Relaxed crystal structures

NdCr3(BO3)4 (R32), relaxed in r2SCAN+U:
{"group": "R32", "cell": {"a": 9.534, "c": 7.546}, "sites": [["Nd", "3a", 0, 0, 0], ["Cr", "9d", 0.556, 0, 0], ["B", "3b", 0, 0, 0.5], ["B", "9e", 0.4419, 0, 0.5], ["O", "9e", 0.5873, 0, 0.5], ["O", "9e", 0.8551, 0, 0.5], ["O", "18f", 0.0298, 0.2175, 0.1862]]}

Li3Al2CrO6 (C2/m), relaxed in r2SCAN+U:
{"group": "C2/m", "cell": {"a": 4.916, "b": 8.518, "c": 5.014, "beta": 109.07}, "sites": [["Li", "2a", 0, 0, 0], ["Li", "4g", 0, 0.3327, 0], ["Al", "4h", 0, 0.1667, 0.5], ["Cr", "2d", 0, 0.5, 0.5], ["O", "4i", 0.2282, 0, 0.719], ["O", "8j", 0.2451, 0.3277, 0.718]]}

NaCrO2 (P63/mmc), relaxed in r2SCAN+U:
{"group": "P6_3/mmc", "cell": {"a": 2.971, "c": 10.705}, "sites": [["Na", "2c", "1/3", "2/3", 0.25], ["Cr", "2a", 0, 0, 0], ["O", "4f", "1/3", "2/3", 0.5987]]}
